Relaxed surfaces of C5Ti6 (P-3m1)

Miller indices refer to the conventional cell with roughly a = 3.1 Å, c = 14.9 Å. A slab's termination, or an adsorbate's site, needn't be the most stable one. Unless it was free, the lattice is the bulk crystal's, which may come from another functional.

A (0001) slab (10 C and 12 Ti atoms, net moment 1.8 μB), relaxed in r2SCAN:
22
Lattice="3.0809 0 0 -1.5405 2.6682 0 0 0 41.6207" pbc="T T F"
Ti 0 1.779 7.371
C 1.54 0.889 8.404
Ti 0 0 9.787
C 0 1.779 10.945
Ti 1.54 0.889 12.218
C 0 0 13.44
Ti 0 1.779 14.659
C 1.54 0.889 15.934
Ti 0 0 17.094
C 0 1.779 18.464
Ti 1.54 0.889 19.516
Ti 0 1.779 22.104
C 1.54 0.889 23.157
Ti 0 0 24.527
C 0 1.779 25.686
Ti 1.54 0.889 26.961
C 0 0 28.18
Ti 0 1.779 29.403
C 1.54 0.889 30.675
Ti 0 0 31.834
C 0 1.779 33.217
Ti 1.54 0.889 34.25
